Relaxed surfaces of Sc2Cu2In (P4/mbm)

Miller indices refer to the conventional cell with roughly a = 7.2 Å, c = 3.4 Å. A slab's termination, or an adsorbate's site, needn't be the most stable one. Unless it was free, the lattice is the bulk crystal's, which may come from another functional.

A (201) slab (20 Cu, 10 In and 20 Sc atoms), relaxed in r2SCAN with the first 14 atoms held:
50
Lattice="7.211 0 0 0 9.9693 0 0 0 26.0819" pbc="T T F"
Cu 0.886 0.316 11.163
Cu 2.72 5.301 11.163
Cu 6.325 3.975 12.429
Cu 4.491 8.959 12.429
Sc 5.999 1.268 12.633
Sc 4.818 6.253 12.633
In 3.605 3.334 13.041
In 0 8.318 13.041
Sc 2.393 0.414 13.449
Sc 1.212 5.399 13.449
Cu 0.886 2.693 13.653
Cu 2.72 7.678 13.653
Cu 4.491 1.367 14.919
Cu 6.325 6.351 14.919
Cu 4.583 4.29 7.699
Cu 6.233 9.274 7.699
Sc 4.726 1.542 7.776
Sc 6.091 6.527 7.776
In 7.196 3.583 8.084
In 3.62 8.567 8.084
Sc 1.275 0.668 8.488
Sc 2.33 5.653 8.488
Cu 2.645 3.03 8.613
Cu 0.96 8.014 8.613
Cu 6.331 1.55 9.863
Cu 4.486 6.534 9.863
Sc 4.761 3.818 10.212
Sc 6.055 8.803 10.212
In 3.622 0.908 10.558
In 7.194 5.893 10.558
Sc 1.231 2.999 10.966
Sc 2.375 7.984 10.966
Sc 5.98 3.668 15.115
Sc 4.836 8.653 15.115
In 0.017 0.775 15.524
In 3.589 5.759 15.524
Sc 2.45 2.85 15.87
Sc 1.156 7.834 15.87
Cu 2.725 0.133 16.219
Cu 0.88 5.118 16.219
Cu 4.566 3.638 17.469
Cu 6.251 8.623 17.469
Sc 4.881 1.015 17.594
Sc 5.936 5.999 17.594
In 0.015 3.085 17.998
In 3.591 8.069 17.998
Sc 1.12 0.141 18.305
Sc 2.485 5.125 18.305
Cu 2.628 2.378 18.383
Cu 0.978 7.362 18.383

A (001) slab (16 Cu, 8 In and 16 Sc atoms), relaxed in r2SCAN with the first 20 atoms held:
40
Lattice="7.211 0 0 0 7.211 0 0 0 26.9468" pbc="T T F"
Sc 2.393 1.212 10.892
Sc 5.999 2.393 10.892
Sc 1.212 4.818 10.892
Sc 4.818 5.999 10.892
In 0 0 12.613
Cu 4.491 0.886 12.613
Cu 0.886 2.72 12.613
In 3.605 3.605 12.613
Cu 6.325 4.491 12.613
Cu 2.72 6.325 12.613
Sc 2.393 1.212 14.334
Sc 5.999 2.393 14.334
Sc 1.212 4.818 14.334
Sc 4.818 5.999 14.334
In 0 0 16.055
Cu 4.491 0.886 16.055
Cu 0.886 2.72 16.055
In 3.605 3.605 16.055
Cu 6.325 4.491 16.055
Cu 2.72 6.325 16.055
Sc 2.386 1.22 7.536
Sc 5.991 2.386 7.536
Sc 1.22 4.825 7.536
Sc 4.825 5.991 7.536
In 0 0 9.137
Cu 4.497 0.892 9.098
Cu 0.892 2.714 9.098
In 3.605 3.605 9.137
Cu 6.319 4.497 9.098
Cu 2.714 6.319 9.098
Sc 2.375 1.23 17.802
Sc 5.981 2.375 17.802
Sc 1.23 4.836 17.802
Sc 4.836 5.981 17.802
In 0 0 19.425
In 3.605 3.605 19.425
Cu 4.52 0.914 19.492
Cu 0.914 2.691 19.492
Cu 6.297 4.52 19.492
Cu 2.691 6.297 19.492

A (211) slab (20 Cu, 10 In and 20 Sc atoms), relaxed in r2SCAN with the first 17 atoms held:
50
Lattice="7.9903 0 0 -2.9653 9.518 0 0 0 25.8856" pbc="T T F"
In 4.284 5.069 11.376
Sc 6.119 2.583 12.157
Cu 3.6 9.406 12.243
Cu 0.347 7.002 12.263
Sc -2.288 7.674 12.542
In 1.03 1.323 12.552
Sc 1.383 4.491 12.563
Cu -1.252 5.162 12.841
Sc 3.931 0.064 12.948
Cu 3.484 2.759 12.862
In 2.801 7.096 13.729
Sc 4.637 4.61 14.51
Cu 5.083 1.915 14.596
Cu -1.136 9.03 14.617
Sc 7.185 0.183 14.895
In -0.453 3.351 14.906
Sc -0.1 6.518 14.916
Sc -1.767 8.132 7.548
Cu 3.318 2.923 7.728
Cu -1.396 5.482 7.73
In 1.054 6.788 7.843
Sc 0.67 3.6 7.887
Sc 4.332 0.332 7.952
Cu 1.718 1.146 8.212
Cu 3.461 8.164 8.176
Sc 3.942 5.503 8.317
In 5.788 3.009 8.93
Sc 7.604 0.516 9.788
Cu 5.154 7.344 9.829
Cu 1.831 4.969 9.877
Sc 2.888 2.46 10.23
Sc -0.806 5.598 10.225
In -0.421 8.774 10.229
Cu 0.255 3.088 10.436
Cu 4.976 0.726 10.488
Sc 2.496 7.545 10.628
Sc 2.416 2.117 15.219
Cu 5.266 7.203 15.247
Cu 1.981 4.809 15.279
In 1.307 9.127 16.196
Sc 3.171 6.617 16.807
Cu 0.384 1.459 17.027
Cu 3.639 3.936 17.001
Sc 5.73 2.261 17.203
In 6.039 5.327 17.242
Sc -1.549 8.533 17.258
Cu 0.505 6.635 17.389
Cu 3.793 9.2 17.354
Sc 0.907 3.992 17.564
In 2.837 1.645 18.156

A (111) slab (32 Cu, 16 In and 32 Sc atoms), relaxed in r2SCAN:
80
Lattice="7.9903 0 0 -2.9653 15.7031 0 0 0 26.3112" pbc="T T F"
Cu 1.906 0.191 7.572
Cu 3.436 2.056 7.591
Sc 0.741 2.716 8.134
Sc -0.927 10.667 8.114
Cu 6.565 4.505 8.372
Cu 5.007 12.391 8.474
In 5.792 1.83 8.887
In 1.046 5.789 8.935
Sc 6.193 7.143 8.947
In 4.258 9.681 8.935
Sc 2.378 12.19 8.913
In -0.441 13.601 8.877
Sc 4.737 15.045 8.947
Sc 3.869 4.367 8.971
Cu 1.981 14.901 9.482
Cu 3.474 7.066 9.559
Sc 1.395 8.767 9.785
Sc 2.875 0.929 9.873
Cu -1.235 9.329 10.286
Cu 0.357 11.238 10.279
Cu 1.795 3.451 10.442
Cu 0.204 1.536 10.459
Sc 7.159 3.993 10.797
Cu 3.617 13.526 10.834
Cu 5.118 5.718 10.909
Sc 5.734 11.822 10.876
Sc 6.096 0.379 11.704
In 4.307 3.047 11.734
In -0.406 6.992 11.692
In 2.804 10.881 11.683
Sc 0.987 13.505 11.711
In -1.914 14.843 11.732
Sc 2.544 5.692 11.757
Sc 4.682 8.283 11.758
Cu 2.015 8.262 12.4
Cu 3.494 0.418 12.463
Sc -0.109 10.012 12.696
Sc 1.436 2.146 12.772
Cu 6.765 2.664 13.075
Cu 0.397 4.637 13.084
Cu 5.206 10.588 13.228
Cu -1.163 12.561 13.236
Sc 4.166 13.079 13.539
Sc 5.711 5.213 13.615
Cu 2.108 14.807 13.848
Cu 3.587 6.963 13.911
In 7.516 0.381 14.579
Sc 4.615 1.72 14.6
In 2.798 4.344 14.629
Sc 0.92 6.941 14.553
In 6.008 8.233 14.619
Sc 3.058 9.533 14.554
In 1.296 12.178 14.577
Sc -0.494 14.846 14.607
Sc -0.132 3.403 15.436
Cu 0.484 9.507 15.402
Cu 1.985 1.699 15.477
Sc -1.557 11.232 15.514
Cu 3.807 11.774 15.869
Cu 5.398 13.689 15.852
Cu 5.245 3.986 16.032
Cu 6.837 5.896 16.026
Sc 2.727 14.296 16.439
Sc 4.207 6.458 16.526
Cu 3.621 0.324 16.829
Cu 2.128 8.159 16.752
Sc 1.734 10.858 17.341
Sc 0.865 0.18 17.364
In 6.043 1.624 17.434
Sc 3.224 3.035 17.398
In 1.344 5.544 17.376
Sc -0.591 8.082 17.365
In 4.557 9.436 17.377
In -0.19 13.395 17.424
Cu 0.595 2.834 17.837
Cu -0.963 10.72 17.939
Sc 6.529 4.558 18.197
Sc 4.861 12.509 18.178
Cu 2.166 13.169 18.72
Cu 3.696 15.034 18.74
